Relaxed structures from a DFT study of these cases:
- trimethoxy(propyl)silane adsorbed on bare C54-TiSi2(001)
- the reaction Si(nPr)(OMe)3 → Si(nPr)(OMe)2* + OMe* (Si(nPr)(OMe)3 = trimethoxy(propyl)silane) on bare C54-TiSi2(001)
- the reaction Si(nPr)(OMe)3 → C6H15O3Si* + H* (by C-H scission; Si(nPr)(OMe)3 = trimethoxy(propyl)silane) on bare C54-TiSi2(001)

They can include metastable forms and reference structures, such as a clean host or a free molecule. Learned potentials proposed many of the starting structures, and made any amorphous part.

A slab (C6H16O3Si65Ti32), relaxed in r2SCAN+rVV10 with the first 48 atoms held:
122
Lattice="12.5473 0 0 -1.763 12.492 0 0 0 30" pbc="T T F"
Si 4.962 0.254 6
Ti 2.242 0.781 6
Si 12.07 1.307 6
Si 9.447 1.816 6
Ti 6.727 2.342 6
Si 4.008 2.869 6
Si 1.384 3.377 6
Ti 11.212 3.904 6
Si 8.493 4.43 6
Si 5.869 4.939 6
Ti 3.15 5.465 6
Si 0.43 5.992 6
Si 10.354 6.5 6
Ti 7.634 7.027 6
Si 4.915 7.553 6
Si 2.292 8.062 6
Ti -0.428 8.588 6
Si 9.4 9.115 6
Si 6.776 9.623 6
Ti 4.057 10.15 6
Si 1.338 10.676 6
Si -1.286 11.184 6
Ti 8.542 11.711 6
Si 5.822 12.238 6
Ti 0 0 8.127
Si 9.828 0.527 8.127
Si 7.204 1.035 8.127
Ti 4.485 1.562 8.127
Si 1.765 2.088 8.127
Si 11.689 2.596 8.127
Ti 8.97 3.123 8.127
Si 6.25 3.65 8.127
Si 3.627 4.158 8.127
Ti 0.907 4.684 8.127
Si 10.735 5.211 8.127
Si 8.112 5.719 8.127
Ti 5.392 6.246 8.127
Si 2.673 6.773 8.127
Si 0.049 7.281 8.127
Ti 9.877 7.808 8.127
Si 7.158 8.334 8.127
Si 4.534 8.842 8.127
Ti 1.814 9.369 8.127
Si -0.905 9.896 8.127
Si 9.019 10.404 8.127
Ti 6.299 10.93 8.127
Si 3.58 11.457 8.127
Si 0.956 11.965 8.127
Si 0.942 1.015 10.247
Ti 10.773 1.563 10.249
Si 8.184 1.996 10.217
Si -0.023 3.651 10.249
Si 1.798 5.766 10.231
Ti 3.582 7.806 10.236
Ti 8.097 9.363 10.244
Si 5.358 9.893 10.246
Si 3.639 0.443 10.306
Si 5.284 2.691 10.255
Si 4.452 5.276 10.315
Ti 11.625 6.278 10.341
Si 8.92 6.8 10.308
Si 6.339 7.266 10.252
Si 0.844 8.367 10.276
Si 10.788 8.904 10.264
Si 2.756 10.362 10.296
Ti 0.034 10.929 10.252
Si 9.852 11.502 10.272
Si 7.259 11.901 10.263
Ti 4.526 12.49 10.332
Ti 2.695 3.138 10.356
Si 9.907 4.107 10.36
Ti 7.197 4.665 10.375
Si 6.737 2.253 12.059
Si 3.19 1.606 12.34
Si 2.082 4.649 12.305
Si 5.042 11.05 12.329
Si -0.47 12.296 12.332
Ti 8.687 0.651 12.394
Ti 0.58 2.357 12.366
Si -0.433 4.727 12.388
Ti 9.553 5.546 12.412
Si 6.443 6.144 12.414
Ti 1.251 7.039 12.383
Si 11.094 7.834 12.411
Ti 5.775 8.577 12.38
Si 3.097 9.016 12.404
Si 0.465 9.598 12.418
Ti 10.264 10.276 12.398
Si 7.551 10.542 12.432
Si 11.357 0.445 12.452
Si 10.375 2.758 12.538
Ti 4.839 3.968 12.55
Si 3.93 6.597 12.458
Si 8.504 8.119 12.456
Ti 2.218 11.577 12.518
Si 7.496 4.221 13.142
O 4.235 3.481 14.428
O 2.414 12.226 14.412
H 0.892 1.721 14.494
Si 4.105 1.617 14.588
H 1.633 3.33 14.794
H 4.81 12.442 14.776
H 7.55 1.408 15.107
C 1.361 2.376 15.261
H 4.388 5.359 15.259
C 6.677 0.822 15.432
O 5.541 1.644 15.417
H 3.244 10.597 15.383
C 4.538 4.318 15.551
C 2.486 11.366 15.553
H 1.517 10.884 15.711
C 2.618 1.659 15.766
H 11.97 3.1 15.914
H 5.573 4.164 15.86
H 2.351 0.638 16.054
C 0.309 2.618 16.334
H 3.866 4.078 16.378
H 2.755 11.946 16.437
H 6.869 0.471 16.451
H 2.951 2.151 16.688
H -0.003 1.677 16.791
H 0.707 3.26 17.123

A slab (C6H16O3Si65Ti32), relaxed in r2SCAN+rVV10 with the first 48 atoms held:
122
Lattice="12.5473 0 0 -1.763 12.492 0 0 0 30" pbc="T T F"
Si 4.962 0.254 6
Ti 2.242 0.781 6
Si 12.07 1.307 6
Si 9.447 1.816 6
Ti 6.727 2.342 6
Si 4.008 2.869 6
Si 1.384 3.377 6
Ti 11.212 3.904 6
Si 8.493 4.43 6
Si 5.869 4.939 6
Ti 3.15 5.465 6
Si 0.43 5.992 6
Si 10.354 6.5 6
Ti 7.634 7.027 6
Si 4.915 7.553 6
Si 2.292 8.062 6
Ti -0.428 8.588 6
Si 9.4 9.115 6
Si 6.776 9.623 6
Ti 4.057 10.15 6
Si 1.338 10.676 6
Si -1.286 11.184 6
Ti 8.542 11.711 6
Si 5.822 12.238 6
Ti 0 0 8.127
Si 9.828 0.527 8.127
Si 7.204 1.035 8.127
Ti 4.485 1.562 8.127
Si 1.765 2.088 8.127
Si 11.689 2.596 8.127
Ti 8.97 3.123 8.127
Si 6.25 3.65 8.127
Si 3.627 4.158 8.127
Ti 0.907 4.684 8.127
Si 10.735 5.211 8.127
Si 8.112 5.719 8.127
Ti 5.392 6.246 8.127
Si 2.673 6.773 8.127
Si 0.049 7.281 8.127
Ti 9.877 7.808 8.127
Si 7.158 8.334 8.127
Si 4.534 8.842 8.127
Ti 1.814 9.369 8.127
Si -0.905 9.896 8.127
Si 9.019 10.404 8.127
Ti 6.299 10.93 8.127
Si 3.58 11.457 8.127
Si 0.956 11.965 8.127
Si 8.08 2.016 10.222
Ti 2.692 3.126 10.244
Ti -0.878 6.243 10.244
Si 6.279 7.358 10.217
Ti 8.097 9.367 10.244
Ti 6.265 0.002 10.252
Si 3.535 0.584 10.287
Si 0.914 1.073 10.265
Ti 10.766 1.56 10.333
Si 5.426 2.555 10.329
Si -0.046 3.702 10.294
Si 9.88 4.187 10.288
Ti 7.182 4.681 10.34
Si 4.485 5.179 10.278
Si 1.858 5.666 10.295
Si 8.934 6.813 10.325
Ti 3.594 7.812 10.326
Si 0.9 8.295 10.266
Si 10.828 8.784 10.285
Si 5.351 9.948 10.286
Si 2.724 10.433 10.265
Si 9.876 11.427 10.263
Si 7.249 11.911 10.281
Ti 0.026 10.93 10.363
Si 7.73 3.097 12.288
Si 6.62 6.258 12.267
Si 11.27 0.048 12.404
Ti 8.6 0.715 12.386
Ti 0.387 2.401 12.395
Si 10.254 3.031 12.408
Si 4.091 6.336 12.382
Ti 1.422 6.966 12.397
Ti 5.77 8.642 12.394
Si 3.1 9.318 12.407
Si 0.593 9.405 12.406
Ti 10.422 10.103 12.373
Ti 2.184 11.759 12.376
Si -0.536 12.455 12.403
Si 5.861 1.169 12.49
Si 3.208 1.951 12.451
Ti 5.116 3.931 12.489
Si 2.321 4.297 12.476
Si -0.512 5.064 12.47
Ti 9.238 5.453 12.492
Si 11.159 7.413 12.459
Si 8.517 8.197 12.464
Si 7.667 10.568 12.454
Si 4.94 11.291 12.459
O 5.847 4.191 14.671
O 8.456 5.249 14.672
H 10.476 5.324 15.12
H 6.903 7.846 15.095
H 4.494 2.701 15.161
H 5.232 7.308 15.156
H 3.917 4.365 15.441
C 4.767 3.689 15.528
C 9.547 5.715 15.533
H 9.565 6.805 15.514
H 8.942 2.51 15.643
Si 7.098 4.849 15.58
H 7.277 1.886 15.662
C 6.098 7.555 15.783
H 5.457 9.603 16.094
C 8.033 2.42 16.248
H 5.103 3.615 16.563
O 7.556 3.708 16.645
H 9.415 5.343 16.551
C 6.525 6.307 16.567
C 5.762 8.735 16.684
H 8.254 1.854 17.151
H 5.704 5.975 17.212
H 7.339 6.566 17.255
H 6.629 9.026 17.282
H 4.948 8.49 17.369

A slab (C6H16O3Si65Ti32), relaxed in r2SCAN+rVV10 with the first 48 atoms held:
122
Lattice="12.5473 0 0 -1.763 12.492 0 0 0 30" pbc="T T F"
Si 4.962 0.254 6
Ti 2.242 0.781 6
Si 12.07 1.307 6
Si 9.447 1.816 6
Ti 6.727 2.342 6
Si 4.008 2.869 6
Si 1.384 3.377 6
Ti 11.212 3.904 6
Si 8.493 4.43 6
Si 5.869 4.939 6
Ti 3.15 5.465 6
Si 0.43 5.992 6
Si 10.354 6.5 6
Ti 7.634 7.027 6
Si 4.915 7.553 6
Si 2.292 8.062 6
Ti -0.428 8.588 6
Si 9.4 9.115 6
Si 6.776 9.623 6
Ti 4.057 10.15 6
Si 1.338 10.676 6
Si -1.286 11.184 6
Ti 8.542 11.711 6
Si 5.822 12.238 6
Ti 0 0 8.127
Si 9.828 0.527 8.127
Si 7.204 1.035 8.127
Ti 4.485 1.562 8.127
Si 1.765 2.088 8.127
Si 11.689 2.596 8.127
Ti 8.97 3.123 8.127
Si 6.25 3.65 8.127
Si 3.627 4.158 8.127
Ti 0.907 4.684 8.127
Si 10.735 5.211 8.127
Si 8.112 5.719 8.127
Ti 5.392 6.246 8.127
Si 2.673 6.773 8.127
Si 0.049 7.281 8.127
Ti 9.877 7.808 8.127
Si 7.158 8.334 8.127
Si 4.534 8.842 8.127
Ti 1.814 9.369 8.127
Si -0.905 9.896 8.127
Si 9.019 10.404 8.127
Ti 6.299 10.93 8.127
Si 3.58 11.457 8.127
Si 0.956 11.965 8.127
Si 5.424 2.595 10.238
Ti 2.706 3.128 10.246
Si 0.116 3.562 10.215
Si 9.773 4.262 10.247
Si 4.466 5.205 10.245
Si 6.303 7.297 10.249
Ti 8.069 9.364 10.24
Ti 0.035 10.928 10.241
Si 3.556 0.567 10.269
Si 0.952 0.972 10.26
Ti 10.765 1.563 10.334
Si 8.106 2.033 10.337
Si 1.843 5.678 10.349
Si 8.937 6.835 10.31
Ti 3.567 7.836 10.331
Si 0.857 8.366 10.298
Si 10.82 8.834 10.251
Si 5.337 9.911 10.272
Si 2.732 10.456 10.263
Si 9.839 11.462 10.252
Si 7.237 11.924 10.3
Ti 4.52 12.487 10.265
Ti 7.183 4.694 10.357
Ti -0.866 6.237 10.361
Si 11.205 3.788 12.056
Si 11.269 0.132 12.344
Si 5.753 1.4 12.307
Si 6.568 6.156 12.344
Si 3.251 1.945 12.403
Ti 0.606 2.209 12.398
Si 7.642 3.211 12.402
Ti 4.999 3.906 12.389
Si 4.047 6.299 12.36
Ti 1.497 7.126 12.4
Si 10.983 7.724 12.414
Ti 5.759 8.579 12.385
Si 3.048 9.377 12.409
Si 0.449 9.687 12.45
Ti 10.267 10.149 12.384
Si 7.594 10.576 12.407
Si 4.971 11.101 12.406
Ti 2.224 11.822 12.397
Si -0.499 12.12 12.414
Ti 8.429 0.639 12.523
Si 2.233 4.335 12.499
Ti 9.371 5.546 12.543
Si 8.441 8.146 12.453
Si -0.512 5.769 13.061
O 8.54 1.281 14.421
H 5.434 3.121 14.368
O 8.962 5.029 14.462
Si 8.68 3.149 14.612
H 4.404 4.544 14.856
O 10.224 2.837 15.144
C 5.097 3.769 15.201
H 11.393 4.548 15.339
H 6.662 5.215 15.343
H 10.041 0.267 15.44
H 8.346 6.786 15.36
H 6.691 11.941 15.36
C 8.96 0.409 15.478
C 9.075 5.986 15.519
H 10.08 6.417 15.521
H 4.526 3.085 15.833
C 11.097 3.648 15.891
C 6.317 4.344 15.904
C 7.445 3.312 16.049
H 11.998 3.065 16.098
H 7.01 2.328 16.247
H 8.692 0.843 16.443
H 8.879 5.514 16.483
H 10.655 3.949 16.848
H 8.054 3.542 16.932
H 6.013 4.715 16.888

A slab (C6H16O3Si65Ti32), relaxed in r2SCAN+rVV10 with the first 48 atoms held:
122
Lattice="12.5473 0 0 -1.763 12.492 0 0 0 30" pbc="T T F"
Si 4.962 0.254 6
Ti 2.242 0.781 6
Si 12.07 1.307 6
Si 9.447 1.816 6
Ti 6.727 2.342 6
Si 4.008 2.869 6
Si 1.384 3.377 6
Ti 11.212 3.904 6
Si 8.493 4.43 6
Si 5.869 4.939 6
Ti 3.15 5.465 6
Si 0.43 5.992 6
Si 10.354 6.5 6
Ti 7.634 7.027 6
Si 4.915 7.553 6
Si 2.292 8.062 6
Ti -0.428 8.588 6
Si 9.4 9.115 6
Si 6.776 9.623 6
Ti 4.057 10.15 6
Si 1.338 10.676 6
Si -1.286 11.184 6
Ti 8.542 11.711 6
Si 5.822 12.238 6
Ti 0 0 8.127
Si 9.828 0.527 8.127
Si 7.204 1.035 8.127
Ti 4.485 1.562 8.127
Si 1.765 2.088 8.127
Si 11.689 2.596 8.127
Ti 8.97 3.123 8.127
Si 6.25 3.65 8.127
Si 3.627 4.158 8.127
Ti 0.907 4.684 8.127
Si 10.735 5.211 8.127
Si 8.112 5.719 8.127
Ti 5.392 6.246 8.127
Si 2.673 6.773 8.127
Si 0.049 7.281 8.127
Ti 9.877 7.808 8.127
Si 7.158 8.334 8.127
Si 4.534 8.842 8.127
Ti 1.814 9.369 8.127
Si -0.905 9.896 8.127
Si 9.019 10.404 8.127
Ti 6.299 10.93 8.127
Si 3.58 11.457 8.127
Si 0.956 11.965 8.127
Ti 10.78 1.551 10.248
Ti 3.584 7.817 10.233
Si 5.398 9.844 10.205
Ti 0.013 10.926 10.242
Si 3.561 0.488 10.288
Si 0.958 0.98 10.284
Si 8.034 2.074 10.296
Si 5.399 2.662 10.272
Ti 2.696 3.128 10.331
Si 0.006 3.618 10.253
Si 9.913 4.092 10.288
Ti 7.207 4.675 10.29
Si 4.443 5.258 10.32
Si 1.819 5.751 10.251
Si 8.958 6.767 10.263
Si 6.328 7.26 10.259
Si 0.86 8.387 10.292
Si 10.792 8.88 10.258
Ti 8.102 9.358 10.297
Si 2.749 10.383 10.318
Si 9.832 11.499 10.285
Si 7.229 11.976 10.281
Ti 6.262 0.023 10.371
Ti 11.654 6.247 10.35
Si 5.024 10.934 12.246
Si 3.216 1.649 12.373
Ti 0.518 2.295 12.381
Si 7.739 3.295 12.389
Si 2.125 4.615 12.351
Si -0.413 4.704 12.387
Ti 9.478 5.431 12.353
Si 6.68 6.079 12.361
Si 4.012 6.65 12.433
Ti 1.297 7.068 12.384
Si 11.145 7.774 12.397
Si 8.618 7.918 12.402
Ti 5.884 8.568 12.381
Si 3.15 9.024 12.434
Ti 10.264 10.199 12.394
Si 7.582 10.734 12.365
Si -0.401 12.146 12.441
Si 11.201 0.357 12.451
Ti 8.496 0.727 12.523
Si 5.785 1.537 12.481
Si 10.329 2.728 12.488
Si 0.477 9.747 12.466
Ti 2.34 11.675 12.531
Ti 4.881 3.997 12.609
O 4.66 4.139 14.411
O 7.705 0.297 14.553
Si 6.05 0.74 14.609
O 3.228 11.886 14.581
H 3.504 5.591 15.282
H 3.788 10.056 15.384
H 6.666 11.028 15.371
C 4.212 4.794 15.549
H 2.081 10.51 15.591
C 3.105 10.88 15.603
C 6.662 12.099 15.588
H 7.688 12.468 15.594
H 6.728 3.466 15.713
H 5.052 5.248 16.089
H 3.702 4.094 16.224
C 5.838 1.584 16.261
H 4.819 1.985 16.291
H 7.873 2.322 16.368
C 6.856 2.708 16.491
H 3.331 11.311 16.58
H 6.195 12.289 16.556
H 5.897 0.854 17.08
C 6.719 3.341 17.87
H 5.713 3.737 18.02
H 7.427 4.16 18.005
H 6.903 2.606 18.658

A slab (C6H16O3Si65Ti32), relaxed in r2SCAN+rVV10 with the first 48 atoms held:
122
Lattice="12.5473 0 0 -1.763 12.492 0 0 0 30" pbc="T T F"
Si 4.962 0.254 6
Ti 2.242 0.781 6
Si 12.07 1.307 6
Si 9.447 1.816 6
Ti 6.727 2.342 6
Si 4.008 2.869 6
Si 1.384 3.377 6
Ti 11.212 3.904 6
Si 8.493 4.43 6
Si 5.869 4.939 6
Ti 3.15 5.465 6
Si 0.43 5.992 6
Si 10.354 6.5 6
Ti 7.634 7.027 6
Si 4.915 7.553 6
Si 2.292 8.062 6
Ti -0.428 8.588 6
Si 9.4 9.115 6
Si 6.776 9.623 6
Ti 4.057 10.15 6
Si 1.338 10.676 6
Si -1.286 11.184 6
Ti 8.542 11.711 6
Si 5.822 12.238 6
Ti 0 0 8.127
Si 9.828 0.527 8.127
Si 7.204 1.035 8.127
Ti 4.485 1.562 8.127
Si 1.765 2.088 8.127
Si 11.689 2.596 8.127
Ti 8.97 3.123 8.127
Si 6.25 3.65 8.127
Si 3.627 4.158 8.127
Ti 0.907 4.684 8.127
Si 10.735 5.211 8.127
Si 8.112 5.719 8.127
Ti 5.392 6.246 8.127
Si 2.673 6.773 8.127
Si 0.049 7.281 8.127
Ti 9.877 7.808 8.127
Si 7.158 8.334 8.127
Si 4.534 8.842 8.127
Ti 1.814 9.369 8.127
Si -0.905 9.896 8.127
Si 9.019 10.404 8.127
Ti 6.299 10.93 8.127
Si 3.58 11.457 8.127
Si 0.956 11.965 8.127
Si 0.938 1.026 10.238
Si 8.177 1.998 10.221
Si -0.023 3.652 10.248
Si 1.803 5.76 10.232
Ti 3.586 7.804 10.236
Ti 8.098 9.364 10.242
Si 3.638 0.445 10.311
Ti 10.768 1.567 10.25
Si 5.296 2.686 10.258
Si 4.454 5.275 10.317
Ti 11.625 6.278 10.339
Si 8.918 6.802 10.307
Si 6.34 7.268 10.251
Si 0.847 8.359 10.271
Si 10.789 8.902 10.265
Si 5.355 9.9 10.252
Si 2.755 10.36 10.295
Ti 0.033 10.928 10.258
Si 9.853 11.506 10.27
Si 7.255 11.901 10.26
Ti 4.525 12.489 10.334
Ti 2.7 3.135 10.351
Si 9.909 4.11 10.355
Ti 7.197 4.67 10.372
Si 6.736 2.235 12.081
Si 3.189 1.612 12.345
Si 2.102 4.642 12.303
Si 5.043 11.063 12.348
Si -0.484 12.325 12.311
Ti 8.702 0.648 12.391
Ti 0.582 2.363 12.37
Si -0.419 4.736 12.382
Ti 9.567 5.551 12.408
Si 6.444 6.151 12.418
Ti 1.256 7.031 12.382
Si 11.091 7.834 12.416
Ti 5.773 8.581 12.382
Si 3.102 9.016 12.4
Si 0.472 9.561 12.404
Ti 10.266 10.28 12.391
Si 7.552 10.533 12.433
Si 11.357 0.46 12.46
Si 10.38 2.772 12.538
Ti 4.853 3.967 12.548
Si 3.934 6.597 12.461
Si 8.5 8.127 12.459
Ti 2.195 11.565 12.518
Si 7.517 4.229 13.101
O 4.286 3.453 14.44
O 2.316 12.204 14.412
H 0.856 1.668 14.506
Si 4.077 1.576 14.601
H 1.597 3.288 14.725
C 1.327 2.356 15.24
H 2.267 10.361 15.33
O 5.535 1.371 15.359
H 3.249 4.982 15.376
H 6.545 3.191 15.465
C 4.175 4.41 15.495
H 5.024 5.097 15.456
C 2.71 11.346 15.49
H 3.798 11.266 15.523
C 2.586 1.665 15.775
H 11.944 3.126 15.863
C 6.385 2.269 16.031
H 2.327 0.648 16.087
H 7.354 1.78 16.16
C 0.281 2.659 16.303
H 2.355 11.757 16.437
H 4.167 3.911 16.465
H 2.902 2.185 16.688
H -0.036 1.743 16.806
H 5.991 2.52 17.022
H 0.687 3.336 17.059

A slab (C6H16O3Si65Ti32), relaxed in r2SCAN+rVV10 with the first 48 atoms held:
122
Lattice="12.5473 0 0 -1.763 12.492 0 0 0 30" pbc="T T F"
Si 4.962 0.254 6
Ti 2.242 0.781 6
Si 12.07 1.307 6
Si 9.447 1.816 6
Ti 6.727 2.342 6
Si 4.008 2.869 6
Si 1.384 3.377 6
Ti 11.212 3.904 6
Si 8.493 4.43 6
Si 5.869 4.939 6
Ti 3.15 5.465 6
Si 0.43 5.992 6
Si 10.354 6.5 6
Ti 7.634 7.027 6
Si 4.915 7.553 6
Si 2.292 8.062 6
Ti -0.428 8.588 6
Si 9.4 9.115 6
Si 6.776 9.623 6
Ti 4.057 10.15 6
Si 1.338 10.676 6
Si -1.286 11.184 6
Ti 8.542 11.711 6
Si 5.822 12.238 6
Ti 0 0 8.127
Si 9.828 0.527 8.127
Si 7.204 1.035 8.127
Ti 4.485 1.562 8.127
Si 1.765 2.088 8.127
Si 11.689 2.596 8.127
Ti 8.97 3.123 8.127
Si 6.25 3.65 8.127
Si 3.627 4.158 8.127
Ti 0.907 4.684 8.127
Si 10.735 5.211 8.127
Si 8.112 5.719 8.127
Ti 5.392 6.246 8.127
Si 2.673 6.773 8.127
Si 0.049 7.281 8.127
Ti 9.877 7.808 8.127
Si 7.158 8.334 8.127
Si 4.534 8.842 8.127
Ti 1.814 9.369 8.127
Si -0.905 9.896 8.127
Si 9.019 10.404 8.127
Ti 6.299 10.93 8.127
Si 3.58 11.457 8.127
Si 0.956 11.965 8.127
Si 3.561 0.505 10.238
Si 8.044 2.082 10.245
Ti -0.88 6.253 10.243
Si 0.89 8.325 10.249
Ti 4.508 12.482 10.235
Si 0.922 1.04 10.265
Ti 10.773 1.563 10.31
Si 5.416 2.571 10.323
Ti 2.677 3.119 10.317
Si -0.038 3.709 10.285
Si 9.888 4.181 10.279
Si 4.46 5.176 10.293
Si 1.849 5.721 10.258
Si 8.945 6.748 10.281
Si 6.329 7.284 10.29
Ti 3.629 7.799 10.317
Si 10.818 8.795 10.285
Ti 8.09 9.371 10.285
Si 5.357 9.94 10.288
Si 2.739 10.411 10.253
Ti 0.006 10.929 10.316
Si 9.856 11.445 10.262
Si 7.234 11.964 10.264
Ti 7.168 4.698 10.379
Si 3.174 1.633 12.317
Si 7.661 3.188 12.336
Si 8.59 7.975 12.34
Si 11.25 0.1 12.397
Ti 8.545 0.785 12.4
Si 5.838 1.165 12.433
Ti 0.401 2.38 12.362
Si 10.251 2.962 12.371
Si 2.09 4.552 12.367
Si -0.43 5.07 12.447
Si 4.119 6.349 12.408
Ti 1.41 7.05 12.394
Si 11.254 7.487 12.447
Ti 5.8 8.62 12.378
Si 3.101 9.247 12.363
Si 0.533 9.487 12.354
Ti 10.36 10.112 12.372
Si 7.545 10.761 12.372
Si 4.955 11.267 12.438
Ti 2.237 11.706 12.393
Si -0.54 12.378 12.41
Ti 9.466 5.466 12.531
Ti 4.88 3.798 12.598
Si 6.662 6.11 12.618
H 6.524 9.065 14.321
O 4.77 3.48 14.38
O 9.045 5.438 14.601
Si 7.455 6.019 14.821
H 4.492 1.601 15.151
H 5.404 8.099 15.336
H 8.468 8.23 15.348
C 6.354 8.643 15.337
H 10.597 4.379 15.432
C 4.74 2.622 15.473
C 7.54 7.723 15.637
C 9.967 5.23 15.687
H 10.586 6.121 15.805
H 5.718 2.603 15.965
O 6.886 4.998 15.988
H 5.435 10.508 15.961
H 4.842 5.359 16.106
H 3.983 2.951 16.195
C 6.265 9.859 16.248
H 7.186 10.444 16.192
H 9.406 5.019 16.598
C 5.731 5.333 16.743
H 7.607 7.555 16.72
H 5.845 6.302 17.242
H 6.122 9.552 17.287
H 5.593 4.569 17.507
